Relaxed structures from a DFT study of interstitial Mg in Zn2SnO4 (P4122)

They can include metastable forms and reference structures, such as a clean host or a free molecule. Learned potentials proposed many of the starting structures, and made any amorphous part.

A periodic cell (MgO64Sn16Zn32, charge +2), relaxed in r2SCAN:
113
Lattice="6.133 6.133 -8.6148 6.133 -6.133 -8.6148 -6.133 6.133 -8.6148" pbc="T T T"
O 6.07 4.622 -23.653
Zn 4.749 6.176 -23.691
O 4.572 3.387 -21.685
O 4.541 6.155 -21.602
Zn 6.12 4.839 -21.536
O 7.696 3.217 -21.435
O 2.926 4.576 -19.483
Sn 7.558 3.099 -19.38
O 6.166 4.574 -19.429
O 2.939 1.613 -19.299
O 6.128 1.61 -19.327
O 9.051 1.609 -19.278
O 2.931 7.717 -19.235
Zn 4.551 4.562 -18.29
O 1.574 0.072 -17.281
O 7.663 0.123 -17.293
O 1.579 2.947 -17.306
O 7.661 2.931 -17.307
O 1.512 6.174 -17.251
O 1.604 9.059 -17.272
O 10.685 0.101 -17.174
Sn 3.042 1.461 -17.21
Mg 6.156 1.482 -17.178
Sn 9.192 1.478 -17.196
Sn 3.031 7.496 -17.151
O 4.574 2.887 -17.124
O 4.538 6.133 -17.114
Zn 1.541 4.565 -16.125
Zn 7.68 4.58 -16.124
O 3.22 1.522 -15.156
O 6.051 1.541 -15.148
O -0.066 1.613 -15.13
O 9.306 1.634 -15.135
Sn -1.453 3.097 -15.06
Zn -1.39 6.168 -15.09
O -0.096 7.727 -15.079
O 3.18 7.671 -15.083
Sn -1.442 9.27 -15.115
O 3.23 -1.573 -14.989
O 9.307 -1.518 -15.021
Zn 4.751 -0.004 -15.002
Sn 4.685 3.053 -15.046
O 3.182 4.521 -14.961
O 6.073 4.538 -14.977
O -0.087 4.614 -14.996
Zn 4.759 6.11 -15.027
Zn 1.544 1.558 -13.993
Zn 7.651 1.596 -13.98
Zn 1.526 7.687 -13.947
Sn 9.162 -1.334 -12.952
O 4.543 3.183 -12.982
O -1.568 3.259 -12.982
Zn 0.048 4.688 -12.967
O 4.546 -2.916 -12.948
Sn 3.045 -1.427 -12.906
Zn 6.114 -1.365 -12.898
O 4.548 -0.06 -12.941
O 1.56 -0.04 -12.853
Sn 3.068 4.673 -12.899
Zn 6.126 4.749 -12.887
O 4.553 6.057 -12.928
O 7.733 -2.896 -12.828
O 7.644 -0.012 -12.85
O 1.558 3.199 -12.802
O 7.712 3.215 -12.792
O 1.548 6.049 -12.798
O -1.575 6.12 -12.715
Zn -1.728 8.056 -11.966
Zn 4.556 1.548 -11.801
Zn -1.572 1.59 -11.807
Sn 7.553 -3.028 -10.76
O 2.908 -1.554 -10.831
O 6.177 -1.543 -10.81
O 2.923 4.539 -10.821
O -3.182 4.552 -10.798
O 6.2 4.565 -10.793
Zn -1.125 6.126 -10.771
O 6.195 -4.541 -10.697
Zn 1.363 0.005 -10.738
Zn 7.49 0.014 -10.743
O 0.038 1.57 -10.671
O 2.905 1.572 -10.652
O 6.177 1.571 -10.676
Sn 1.42 3.053 -10.731
Sn 7.558 3.053 -10.723
O 0.009 4.546 -10.727
Zn 1.595 6.134 -10.731
Zn 4.561 -1.528 -9.681
Zn 4.585 4.6 -9.666
Zn -1.751 4.275 -9.455
O -1.548 6.204 -8.793
O 1.562 2.932 -8.67
Zn 6.125 -4.724 -8.606
O 1.558 0.058 -8.63
Zn -0.016 1.314 -8.561
Sn 3.044 1.447 -8.577
Zn 6.107 1.389 -8.589
O 4.533 -3.165 -8.508
O 4.545 0.081 -8.544
O 4.545 2.941 -8.538
O -1.56 2.772 -8.412
Zn 1.521 4.61 -7.557
Zn -4.574 4.585 -7.517
O 3.228 1.599 -6.498
O -0.056 1.533 -6.445
Sn -1.438 3.016 -6.366
O -0.096 4.563 -6.411
O 3.218 -1.502 -6.334
Zn 1.568 1.573 -5.348
Sn 3.046 -1.434 -4.278
O 1.571 -0.052 -4.208
Zn -1.555 1.559 -3.205
Zn 1.333 0.013 -2.132

A periodic cell (MgO64Sn16Zn32, charge +2), relaxed in r2SCAN:
113
Lattice="6.133 6.133 -8.6148 6.133 -6.133 -8.6148 -6.133 6.133 -8.6148" pbc="T T T"
Zn 4.737 6.165 -23.65
O 6.055 4.587 -23.604
O 4.592 3.146 -21.594
O 4.559 6.07 -21.553
Sn 3.071 4.684 -21.496
Zn 6.152 4.836 -21.505
O 7.656 3.295 -21.354
O 2.889 4.574 -19.421
O 6.174 4.629 -19.376
O 9 1.603 -19.254
Sn 7.576 3.17 -19.282
O 2.889 7.691 -19.323
O 2.81 1.577 -19.23
Zn 4.553 4.596 -18.275
O 1.523 2.892 -17.298
O 7.647 2.943 -17.25
Sn 3.146 7.641 -17.296
O 1.572 9.056 -17.311
O 1.535 0.054 -17.245
O 4.579 0.118 -17.181
O 7.66 0.114 -17.221
Sn 3.027 1.427 -17.173
Sn 9.186 1.468 -17.187
O 4.589 6.228 -17.2
O 10.661 0.073 -17.135
Zn 6.123 1.428 -17.122
O 4.533 2.928 -17.131
O 1.581 6.285 -16.952
Zn 1.514 4.416 -16.156
Zn 1.546 10.698 -16.118
O 3.307 7.709 -15.226
O -0.083 1.602 -15.096
O 3.182 1.612 -15.124
O 6.04 1.607 -15.066
O 9.32 1.606 -15.122
Sn -1.467 3.094 -15.057
Sn 4.67 3.106 -15.052
Zn -1.474 6.154 -15.084
Zn 4.802 6.184 -15.077
Sn -1.46 9.241 -15.085
O 3.195 -1.549 -14.972
O 6.063 -1.52 -15.001
Zn 4.736 0.033 -15.029
O -0.09 4.61 -15.011
O 3.154 4.595 -14.977
O 6.047 4.605 -15.003
O 9.332 -1.563 -14.95
Zn 1.661 6.737 -14.95
O -0.085 7.71 -14.935
Zn 1.538 1.589 -13.966
Zn 7.673 1.593 -13.965
O 1.517 6.132 -13.065
O 4.549 -2.896 -12.99
O -1.59 3.242 -12.983
O 4.53 3.251 -12.986
O 4.539 6.106 -12.967
Mg 0.405 7.825 -12.99
Sn 3.057 -1.419 -12.898
Zn 6.123 -1.354 -12.916
O 7.708 -0.06 -12.887
O 4.559 -0.042 -12.946
Sn -3.074 4.741 -12.89
Zn -0.02 4.704 -12.898
Sn 3.053 4.736 -12.892
Zn 6.123 4.798 -12.91
O -1.542 6.134 -12.928
O 7.713 -2.916 -12.795
O 1.58 -0.011 -12.835
O 7.703 3.248 -12.815
O 1.565 3.257 -12.817
Zn 4.557 1.587 -11.853
Zn -1.551 1.577 -11.845
Zn 4.506 7.726 -11.842
Zn -1.805 7.683 -11.716
O 0.087 7.739 -10.974
Zn 7.509 0.05 -10.86
O 2.939 -1.521 -10.808
O 6.195 -1.487 -10.766
Zn 1.369 0.061 -10.757
Sn 7.55 3.112 -10.756
O -3.21 4.582 -10.829
O 0.07 4.636 -10.822
O 6.161 4.594 -10.809
O 2.89 4.651 -10.836
O 6.117 -4.534 -10.687
Sn 7.492 -3.04 -10.739
O 0.05 1.623 -10.7
O 2.929 1.641 -10.669
O 6.202 1.58 -10.724
Sn 1.428 3.114 -10.749
Zn 1.374 6.152 -10.638
Zn 4.567 -1.518 -9.653
Zn -1.553 4.629 -9.685
Zn 4.556 4.612 -9.672
O 1.578 0.098 -8.654
Zn 6.113 1.419 -8.685
O 1.597 2.985 -8.687
Zn 6.097 -4.768 -8.583
Zn 0.022 1.419 -8.593
Sn 3.065 1.477 -8.608
O 4.516 -3.167 -8.502
O 4.583 0.117 -8.54
O 4.591 2.944 -8.521
O -1.545 2.998 -8.541
Zn 1.538 -1.497 -7.497
Zn 1.547 4.605 -7.49
O -0.038 1.626 -6.513
O 3.202 1.614 -6.54
Sn -1.435 3.113 -6.452
O 3.193 -1.526 -6.344
Zn 1.552 1.594 -5.369
O 1.567 -0.017 -4.225
Zn 1.304 0.032 -2.123

A periodic cell (MgO64Sn16Zn32, charge +2), relaxed in r2SCAN:
113
Lattice="6.133 6.133 -8.6148 6.133 -6.133 -8.6148 -6.133 6.133 -8.6148" pbc="T T T"
Zn 4.751 6.121 -23.695
O 6.076 4.582 -23.626
O 4.581 3.212 -21.623
Zn 6.253 4.697 -21.612
O 7.785 3.164 -21.463
Sn 3.071 4.658 -21.524
O 4.591 6.041 -21.31
O 6.364 4.589 -19.545
Sn 7.619 3.029 -19.387
O 2.995 4.579 -19.409
O 9.081 1.536 -19.279
O 6.217 1.556 -19.331
Zn 4.856 5.668 -19.251
O 2.922 7.727 -19.277
O 2.92 1.57 -19.248
Mg 3.413 4.48 -17.398
O 4.52 6.153 -17.364
O 7.688 0.049 -17.275
O 7.728 2.917 -17.312
O 1.782 3.118 -17.286
O 1.567 9.052 -17.281
O 4.587 0.036 -17.158
O 10.675 0.032 -17.158
O 1.549 0.086 -17.223
Sn 3.087 1.397 -17.178
Zn 6.134 1.401 -17.237
Sn 9.187 1.415 -17.208
O 1.695 6.102 -17.248
Zn 0.01 7.47 -17.207
Sn 3.072 7.631 -17.205
O 4.557 2.894 -17.068
Zn 7.651 4.568 -16.166
Zn 1.35 4.623 -15.949
O 3.263 7.657 -15.157
Zn 4.811 -0.036 -15.075
O 3.224 1.541 -15.115
O 6.118 1.53 -15.104
O 9.348 1.526 -15.115
O -0.084 1.574 -15.096
Sn -1.5 3.059 -15.056
O 3.214 4.552 -15.077
O -0.041 7.682 -15.135
Sn -1.414 9.189 -15.078
O 9.382 -1.549 -14.963
Sn 4.743 3.004 -15.013
O 6.047 4.567 -15
Zn 4.788 6.144 -14.973
Zn -1.457 6.167 -15.026
O -0.186 4.593 -14.924
Zn 1.567 1.537 -13.993
Zn 7.703 1.54 -13.952
Zn 1.578 7.671 -13.993
O 4.622 -2.963 -12.999
O 4.618 -0.084 -12.97
O 4.536 3.193 -12.98
O -1.616 3.273 -13.004
Sn 3.134 -1.475 -12.929
Zn 6.164 -1.399 -12.901
O 1.645 -0.085 -12.896
Sn 3.044 4.673 -12.929
Zn 6.104 4.741 -12.875
Zn -0.052 4.803 -12.862
O 1.557 6.045 -12.89
O -1.623 6.109 -12.938
O 4.541 6.051 -12.937
O 7.741 -2.955 -12.796
O 7.734 -0.084 -12.835
O 1.563 3.189 -12.843
O 7.689 3.203 -12.807
Zn -1.604 1.763 -11.867
Zn 4.586 1.524 -11.837
Zn -1.557 7.723 -11.802
Zn 4.585 7.677 -11.807
O 3.007 -1.622 -10.859
O 2.905 4.532 -10.856
O 6.231 -1.572 -10.788
Zn 1.575 -0.016 -10.796
Zn 7.499 0.012 -10.778
Sn 1.423 3.036 -10.773
O 0.049 4.533 -10.818
O -3.23 4.558 -10.823
O 6.173 4.572 -10.784
Zn 1.387 6.106 -10.753
Sn 7.573 -3.087 -10.741
O 0.031 1.499 -10.723
O 6.193 1.549 -10.669
O 2.938 1.565 -10.682
Sn 7.539 3.076 -10.743
O 6.191 -4.561 -10.627
Zn 4.601 -1.583 -9.66
Zn -1.559 4.578 -9.687
Zn 4.535 4.56 -9.684
O 1.581 0.058 -8.679
O 1.58 2.913 -8.705
Zn 6.09 -4.807 -8.573
Zn 0.041 1.379 -8.587
Sn 3.081 1.436 -8.603
O 4.569 -3.231 -8.498
O 4.578 0.047 -8.537
O -1.54 2.911 -8.524
O 4.556 2.921 -8.518
Zn -4.551 4.575 -7.506
Zn 1.589 4.571 -7.544
O -0.039 1.525 -6.528
O 3.202 1.587 -6.53
O 3.145 -1.58 -6.358
Sn -1.387 3.051 -6.447
O -2.886 4.518 -6.385
O -0.004 4.534 -6.386
Zn 1.568 1.542 -5.367
Sn 3.016 -1.4 -4.289
O 1.512 -0.045 -4.21
Zn 1.371 -0.003 -2.106

A periodic cell (MgO160Sn40Zn80, charge +2), relaxed in r2SCAN:
281
Lattice="6.133 12.266 -8.6148 6.133 12.266 8.6148 12.266 -6.133 -8.6148" pbc="T T T"
O 18.357 7.706 -15.151
Zn 17.026 6.141 -15.08
O 16.824 3.228 -13.011
O 16.834 6.085 -12.984
O 16.828 9.328 -13.012
Sn 15.331 4.714 -12.925
O 13.83 6.087 -12.862
Zn 18.406 10.89 -12.926
O 13.841 9.333 -12.819
O 19.979 9.329 -12.848
Zn 16.851 7.686 -11.844
O 15.194 4.564 -10.853
Zn 13.643 0.026 -10.765
Sn 13.7 3.076 -10.765
O 12.324 4.575 -10.82
Zn 13.648 6.128 -10.763
Sn 19.833 9.197 -10.774
O 12.299 10.668 -10.752
O 15.209 10.665 -10.846
O 18.461 10.698 -10.828
Zn 13.893 12.256 -10.752
Zn 19.778 12.27 -10.774
O 12.321 1.581 -10.711
O 15.193 1.585 -10.684
O 12.32 7.702 -10.695
O 15.203 7.703 -10.675
O 18.459 7.698 -10.71
Sn 13.712 9.172 -10.746
O 18.456 13.836 -10.714
O 21.327 13.846 -10.69
Zn 10.707 4.547 -9.697
Zn 16.837 4.582 -9.693
Zn 16.875 10.7 -9.671
Zn 10.528 10.407 -9.485
O 10.731 12.331 -8.818
O 13.837 0.063 -8.674
O 13.846 2.928 -8.695
O 13.846 6.18 -8.658
O 7.761 9.065 -8.689
O 13.849 9.06 -8.688
O 7.723 12.325 -8.689
O 19.953 12.335 -8.679
O 13.805 12.365 -8.691
O 19.971 15.199 -8.702
Zn 12.265 -4.748 -8.624
O 10.699 0.054 -8.558
Zn 12.266 1.378 -8.614
Sn 15.336 1.44 -8.613
Zn 12.275 7.434 -8.58
Sn 9.174 7.487 -8.572
Zn 18.4 7.51 -8.611
Sn 15.34 7.562 -8.6
O 16.818 12.333 -8.564
Mg 12.301 13.737 -8.58
Sn 15.338 13.722 -8.595
Zn 18.394 13.653 -8.619
Sn 21.456 13.707 -8.62
O 10.685 2.917 -8.524
O 10.69 6.139 -8.534
O 16.84 6.191 -8.548
O 16.827 9.059 -8.525
O 16.804 15.214 -8.531
O 10.722 8.905 -8.439
Zn 19.939 10.717 -7.557
Zn 13.818 -1.54 -7.537
Zn 7.701 4.551 -7.542
Zn 13.837 4.559 -7.521
Zn 7.686 10.709 -7.525
Zn 13.818 10.721 -7.548
Zn 19.955 16.844 -7.545
O 9.348 -4.552 -6.551
O 9.371 13.787 -6.567
O 12.194 13.809 -6.551
O 21.598 13.862 -6.552
Sn 10.842 -3.067 -6.473
Zn 10.891 0 -6.463
O 9.334 1.568 -6.539
O 12.208 1.558 -6.511
O 15.481 1.576 -6.543
Sn 10.836 3.058 -6.457
Zn 17.032 6.136 -6.45
O 6.076 7.722 -6.527
O 9.326 7.684 -6.506
O 12.221 7.667 -6.474
O 15.481 7.713 -6.533
O 18.346 7.706 -6.507
Sn 4.694 9.216 -6.467
Sn 16.967 9.207 -6.457
Zn 17.021 12.276 -6.46
O 18.326 13.847 -6.526
O 15.455 13.863 -6.54
Sn 10.831 15.33 -6.453
Sn 16.962 15.351 -6.459
Zn 17.032 18.412 -6.458
O 9.33 -1.586 -6.377
O 12.207 -1.563 -6.406
O 9.336 4.545 -6.372
O 12.216 4.552 -6.397
O 15.487 4.558 -6.37
Zn 10.897 6.106 -6.435
Sn 10.843 9.149 -6.385
O 6.077 10.712 -6.412
O 9.372 10.688 -6.392
O 12.177 10.698 -6.435
O 15.463 10.696 -6.386
O 18.337 10.71 -6.404
Zn 10.895 12.265 -6.392
O 12.206 16.822 -6.412
O 15.465 16.835 -6.38
O 18.34 16.845 -6.407
O 21.603 16.837 -6.382
Zn 7.693 1.548 -5.384
Zn 13.832 1.557 -5.39
Zn 7.668 7.701 -5.369
Zn 13.846 7.684 -5.362
Zn 7.692 13.818 -5.39
Zn 13.808 13.83 -5.375
Zn 19.945 13.876 -5.404
Zn 19.97 19.944 -5.398
O 4.581 3.375 -4.475
Zn 6.204 -1.459 -4.383
O 10.695 -0.063 -4.354
O 10.686 3.204 -4.388
O 16.839 3.206 -4.387
O 4.557 6.137 -4.385
O 16.823 9.355 -4.389
O 16.816 12.223 -4.37
O 10.682 15.455 -4.396
O 16.82 15.485 -4.392
O 10.7 18.332 -4.368
O 16.828 18.353 -4.366
Sn 9.222 -1.456 -4.317
O 13.834 -0.062 -4.26
Sn 9.201 4.699 -4.307
Zn 12.279 4.749 -4.304
Sn 15.344 4.697 -4.301
Zn 6.135 4.83 -4.332
O 10.704 6.064 -4.346
O 16.849 6.072 -4.35
O 10.683 9.339 -4.349
Sn 9.19 10.834 -4.301
Sn 15.323 10.843 -4.315
Zn 6.125 10.896 -4.304
Zn 12.266 10.888 -4.289
Zn 18.379 10.913 -4.31
O 7.698 12.21 -4.263
O 10.697 12.201 -4.338
O 13.816 12.21 -4.263
O 19.924 12.258 -4.26
Sn 9.198 16.961 -4.311
Zn 12.266 17.022 -4.308
Sn 15.33 16.972 -4.308
Zn 18.396 17.031 -4.304
O 7.697 -0.081 -4.213
O 7.709 3.199 -4.224
O 13.853 3.203 -4.224
O 7.705 6.081 -4.243
O 13.845 6.069 -4.243
O 7.707 9.346 -4.219
O 13.835 9.348 -4.226
O 13.837 15.476 -4.23
O 19.974 15.492 -4.222
O 13.831 18.346 -4.247
Zn 4.41 1.918 -3.365
Zn 10.73 1.567 -3.244
Zn 4.574 7.731 -3.225
Zn 10.706 7.669 -3.204
Zn 16.84 7.702 -3.242
Zn 10.703 13.825 -3.21
Zn 16.843 13.835 -3.235
Zn 10.705 19.955 -3.237
Zn 16.846 19.951 -3.226
O 2.944 4.562 -2.272
Zn 5.035 -0.016 -2.184
Sn 7.576 3.092 -2.169
Sn 13.702 3.069 -2.157
O 6.183 4.565 -2.218
O 9.062 4.563 -2.233
O 12.329 4.57 -2.208
O 15.199 4.556 -2.234
Zn 13.649 6.135 -2.154
Sn 13.7 9.202 -2.154
Sn 19.823 9.236 -2.171
O 6.19 10.707 -2.205
O 9.052 10.699 -2.233
O 12.329 10.704 -2.2
O 15.188 10.697 -2.243
O 18.455 10.726 -2.219
Zn 7.508 12.268 -2.152
Zn 13.647 12.268 -2.155
Sn 13.699 15.329 -2.158
O 9.056 16.819 -2.245
O 12.32 16.825 -2.217
O 15.188 16.823 -2.237
Zn 13.631 18.386 -2.156
O 2.946 1.606 -2.09
O 6.142 1.605 -2.117
O 9.064 1.597 -2.067
Zn 7.511 6.144 -2.147
O 6.192 7.707 -2.095
O 9.056 7.717 -2.062
O 12.329 7.7 -2.093
O 15.2 7.721 -2.075
O 18.47 7.721 -2.111
Sn 7.563 9.209 -2.143
O 9.053 13.839 -2.071
O 12.328 13.829 -2.104
O 15.193 13.844 -2.072
O 12.326 19.959 -2.096
Sn 13.704 21.443 -2.141
O 15.217 19.982 -2.037
Zn 4.57 4.59 -1.08
Zn 10.717 4.594 -1.079
Zn 16.836 4.577 -1.082
Zn 10.702 10.715 -1.093
Zn 16.831 10.718 -1.088
Zn 10.7 16.859 -1.098
O 1.594 2.944 -0.102
O 7.668 2.916 -0.098
O 7.7 6.198 -0.052
O 13.838 6.198 -0.055
O 7.716 9.072 -0.072
O 13.847 9.062 -0.083
O 7.711 15.195 -0.083
O 13.835 15.181 -0.083
O 13.793 18.434 -0.057
Sn 3.055 1.454 -0.004
O 16.846 6.2 0.041
Zn 6.131 7.515 0.002
Zn 12.272 7.511 -0.002
Sn 9.199 7.576 0.005
Sn 15.339 7.568 -0.008
O 7.702 12.329 -0.041
O 10.7 12.338 0.037
O 13.827 12.327 -0.048
Zn 12.271 13.643 -0.012
Sn 9.193 13.704 -0.004
Sn 15.334 13.693 -0.001
O 10.687 15.197 0.05
O 10.689 18.466 0.042
Zn 12.247 19.785 -0.004
O 4.588 2.891 0.077
O 4.565 6.189 0.058
O 10.701 6.206 0.062
O 4.562 9.064 0.086
O 10.685 9.079 0.085
O 16.829 9.066 0.074
O 10.693 21.331 0.077
Zn 7.691 4.585 1.075
Zn 7.692 10.717 1.081
Zn 13.833 10.704 1.056
O 6.08 7.698 2.101
O 9.339 7.74 2.077
O 12.213 7.722 2.103
Sn 10.833 9.21 2.142
Zn 10.896 12.283 2.1
O 12.183 13.843 2.131
O 9.372 13.85 2.086
Sn 10.838 15.384 2.088
Zn 10.892 18.43 2.129
O 3.201 4.53 2.23
Zn 4.76 6.135 2.154
Sn 4.709 9.201 2.155
O 6.093 10.698 2.225
O 12.2 10.731 2.204
O 9.325 16.855 2.2
O 12.214 16.866 2.18
O 9.377 10.753 2.258
Zn 7.692 7.682 3.226
Zn 7.692 13.832 3.221
O 10.717 9.376 4.227
Sn 9.196 10.827 4.31
Zn 6.137 10.88 4.311
Sn 9.165 17.063 4.261
O 7.739 9.333 4.407
O 7.722 12.213 4.38
O 7.751 15.486 4.377
O 10.71 12.245 4.489
O 6.21 10.687 6.414
O 9.098 10.681 6.401
Zn 7.462 12.27 6.458

A periodic cell (MgO160Sn40Zn80, charge +2), relaxed in r2SCAN:
281
Lattice="6.133 12.266 -8.6148 6.133 12.266 8.6148 12.266 -6.133 -8.6148" pbc="T T T"
Zn 17.014 6.115 -15.07
O 18.318 7.698 -15.119
O 16.815 3.19 -13.003
O 16.828 6.067 -12.978
O 16.798 9.339 -13.009
Sn 15.33 4.69 -12.925
O 13.835 6.074 -12.866
Zn 18.386 10.894 -12.919
O 13.836 9.348 -12.83
O 19.959 9.344 -12.837
Zn 16.844 7.681 -11.851
O 15.191 4.555 -10.855
O 15.151 10.743 -10.854
Zn 13.648 0.006 -10.775
Sn 13.701 3.066 -10.775
O 12.329 4.571 -10.835
Zn 13.645 6.13 -10.77
Sn 13.695 9.191 -10.754
Sn 19.822 9.2 -10.771
O 12.331 10.713 -10.819
O 18.442 10.696 -10.826
Zn 19.764 12.264 -10.769
O 12.324 1.568 -10.724
O 15.191 1.567 -10.688
O 12.321 7.701 -10.713
O 15.198 7.731 -10.687
O 18.456 7.697 -10.714
Zn 13.637 12.24 -10.652
O 18.44 13.828 -10.713
O 21.32 13.83 -10.685
Zn 10.719 4.598 -9.707
Zn 16.835 4.574 -9.698
Zn 10.697 10.698 -9.67
Zn 16.838 10.708 -9.691
O 13.845 0.051 -8.678
O 13.848 2.926 -8.707
O 13.834 6.195 -8.676
O 7.707 9.047 -8.694
O 13.849 9.069 -8.695
O 19.959 12.314 -8.667
O 19.968 15.177 -8.699
Zn 12.252 -4.766 -8.589
O 10.733 0.047 -8.614
Zn 12.299 1.378 -8.622
Sn 15.339 1.438 -8.616
O 10.721 2.953 -8.558
O 10.699 6.192 -8.558
O 16.834 6.19 -8.565
Zn 12.266 7.504 -8.608
Zn 18.398 7.501 -8.619
Sn 9.194 7.555 -8.612
Sn 15.336 7.564 -8.616
O 7.68 12.309 -8.633
O 10.708 12.349 -8.582
O 13.803 12.342 -8.627
O 16.825 12.318 -8.559
Zn 18.401 13.638 -8.614
Sn 15.337 13.694 -8.596
Sn 21.462 13.687 -8.615
O 10.685 9.055 -8.531
O 16.823 9.063 -8.537
Zn 12.259 13.651 -8.526
O 16.804 15.193 -8.528
Zn 13.818 -1.551 -7.533
Zn 7.688 4.551 -7.543
Zn 13.827 4.573 -7.546
Zn 7.681 10.682 -7.522
Zn 13.821 10.692 -7.506
Zn 19.947 10.703 -7.542
Zn 19.954 16.823 -7.544
O 9.32 -4.55 -6.557
O 9.447 1.531 -6.638
Sn 10.812 -3.07 -6.465
Zn 10.955 0.008 -6.485
O 12.236 1.581 -6.53
O 15.477 1.577 -6.545
Sn 10.849 3.072 -6.469
Zn 10.885 6.129 -6.458
Zn 17.017 6.125 -6.464
O 6.07 7.681 -6.507
O 9.338 7.703 -6.544
O 12.206 7.696 -6.516
O 15.475 7.707 -6.548
O 18.344 7.693 -6.522
Sn 4.695 9.184 -6.456
Sn 10.827 9.189 -6.459
Sn 16.969 9.191 -6.465
Zn 17.027 12.26 -6.459
O 9.331 13.838 -6.507
O 12.185 13.828 -6.472
O 15.472 13.841 -6.537
O 18.338 13.825 -6.512
O 21.607 13.819 -6.542
Sn 16.97 15.33 -6.457
Zn 17.023 18.397 -6.459
O 9.288 -1.569 -6.375
O 12.187 -1.572 -6.409
Zn 7.809 0.547 -6.353
O 9.328 4.526 -6.382
O 12.211 4.572 -6.41
O 15.472 4.554 -6.38
O 6.067 10.684 -6.398
O 9.341 10.687 -6.377
O 12.194 10.696 -6.412
O 15.478 10.683 -6.383
O 18.345 10.69 -6.401
Zn 10.878 12.252 -6.443
Sn 10.82 15.336 -6.441
O 12.195 16.832 -6.4
O 15.469 16.816 -6.378
O 18.338 16.832 -6.408
O 21.601 16.81 -6.379
Zn 13.841 1.562 -5.385
Zn 7.695 7.691 -5.389
Zn 13.828 7.674 -5.397
Zn 7.662 13.825 -5.364
Zn 13.83 13.823 -5.39
Zn 19.963 13.808 -5.385
Zn 19.957 19.94 -5.387
O 7.65 -0.043 -4.459
O 10.673 -0.058 -4.367
Mg 6.541 1.652 -4.395
O 4.61 3.098 -4.39
O 10.674 3.189 -4.398
O 16.824 3.203 -4.392
O 10.692 6.055 -4.368
O 16.839 6.065 -4.364
O 10.691 9.334 -4.386
O 16.826 9.333 -4.39
O 16.836 12.195 -4.364
O 10.679 15.477 -4.376
O 16.817 15.469 -4.391
O 10.688 18.34 -4.357
O 16.83 18.337 -4.364
Zn 6.111 -1.483 -4.286
Sn 9.196 -1.436 -4.295
O 13.816 -0.06 -4.256
Sn 9.192 4.675 -4.31
Sn 15.334 4.693 -4.307
Zn 6.154 4.807 -4.288
Zn 12.266 4.754 -4.309
O 4.57 6.037 -4.346
O 13.835 6.069 -4.255
Sn 9.194 10.826 -4.305
Sn 15.341 10.819 -4.316
Zn 6.129 10.878 -4.307
Zn 12.259 10.861 -4.316
Zn 18.412 10.885 -4.318
O 7.695 12.202 -4.25
O 10.704 12.189 -4.347
O 13.83 12.184 -4.299
Sn 9.187 16.97 -4.304
Zn 12.255 17.034 -4.306
Sn 15.329 16.965 -4.311
Zn 18.402 17.021 -4.31
O 13.841 3.203 -4.225
O 7.719 6.083 -4.247
O 7.712 9.333 -4.221
O 13.843 9.334 -4.238
O 19.986 12.182 -4.249
O 13.84 15.467 -4.229
O 19.974 15.462 -4.23
O 13.828 18.336 -4.248
O 7.654 3.256 -4.145
Zn 10.692 13.82 -3.251
Zn 16.865 13.819 -3.261
Zn 10.685 1.56 -3.228
Zn 4.572 7.684 -3.226
Zn 10.693 7.671 -3.24
Zn 16.832 7.678 -3.241
Zn 16.831 19.934 -3.216
Zn 10.705 19.961 -3.232
Zn 4.326 1.515 -3.116
O 6.227 1.569 -2.375
Zn 13.643 12.273 -2.258
Sn 13.696 3.054 -2.157
O 2.937 4.506 -2.222
O 15.19 4.545 -2.237
O 6.182 4.592 -2.154
O 9.087 4.569 -2.219
O 12.325 4.557 -2.212
Zn 13.636 6.12 -2.164
Zn 7.521 6.157 -2.155
Sn 7.561 9.2 -2.151
Sn 13.69 9.179 -2.182
O 6.188 10.698 -2.209
O 9.059 10.687 -2.234
O 12.351 10.717 -2.176
O 15.161 10.707 -2.231
O 18.447 10.712 -2.22
Zn 7.5 12.26 -2.162
Sn 13.691 15.34 -2.17
O 9.049 16.819 -2.233
O 12.316 16.825 -2.207
O 15.194 16.802 -2.239
Zn 13.637 18.396 -2.151
O 9.015 1.569 -2.05
Sn 7.584 3.138 -2.072
O 6.189 7.699 -2.098
O 9.058 7.711 -2.065
O 12.313 7.69 -2.113
O 15.19 7.705 -2.081
O 18.422 7.7 -2.075
Sn 19.784 9.205 -2.123
O 9.061 13.846 -2.078
O 12.34 13.808 -2.125
O 15.162 13.793 -2.116
O 12.321 19.958 -2.095
O 15.189 19.968 -2.067
Sn 13.696 21.457 -2.148
O 2.823 1.545 -1.997
Zn 16.828 4.547 -1.073
Zn 10.734 4.578 -1.065
Zn 10.701 10.7 -1.089
Zn 16.831 10.689 -1.097
Zn 10.696 16.851 -1.091
Zn 4.564 4.578 -1.035
O 1.557 2.927 -0.055
O 13.829 6.17 -0.063
O 13.826 8.995 -0.118
O 7.71 9.057 -0.081
O 7.703 12.315 -0.058
Zn 12.243 13.649 -0.091
Sn 15.419 13.722 -0.093
O 7.723 15.192 -0.085
O 13.848 15.151 -0.101
O 13.83 18.439 -0.053
O 7.661 2.897 -0.043
O 7.703 6.188 -0.049
Zn 6.134 7.508 0.003
Zn 12.261 7.482 -0.012
Sn 15.339 7.527 -0.016
Sn 9.198 7.565 0.002
O 10.716 12.333 0.046
Sn 9.19 13.691 -0.02
Zn 12.265 19.762 0.006
Sn 3.032 1.421 0.061
O 4.56 2.892 0.088
O 4.567 6.194 0.07
O 10.699 6.192 0.065
O 16.836 6.168 0.06
O 4.56 9.062 0.082
O 10.684 9.066 0.087
O 16.792 9.059 0.083
O 10.726 15.162 0.072
O 10.693 18.439 0.064
O 10.686 21.307 0.088
O 13.847 12.378 0.244
Zn 13.792 10.505 1.046
Zn 7.685 4.599 1.106
Zn 7.677 10.698 1.069
O 6.075 7.7 2.103
O 9.329 7.71 2.076
O 12.208 7.71 2.1
Zn 10.803 12.23 2.119
O 9.345 13.832 2.054
Sn 10.813 15.337 2.124
O 3.195 4.549 2.24
Zn 4.75 6.141 2.162
Sn 4.702 9.201 2.153
Sn 10.813 9.185 2.153
O 6.08 10.7 2.213
O 12.195 10.701 2.201
O 12.199 16.808 2.211
Zn 10.883 18.39 2.158
O 9.338 10.698 2.253
O 12.191 13.795 2.271
O 9.331 16.79 2.261
Zn 7.679 7.691 3.24
Zn 7.684 13.813 3.223
O 10.688 9.339 4.231
Sn 9.201 10.834 4.329
Zn 6.137 10.884 4.307
O 10.735 12.23 4.284
Sn 9.213 16.927 4.333
O 7.718 9.341 4.399
O 7.717 12.215 4.38
O 7.737 15.436 4.415
O 6.184 10.686 6.411
O 9.062 10.689 6.39
Zn 7.454 12.252 6.493
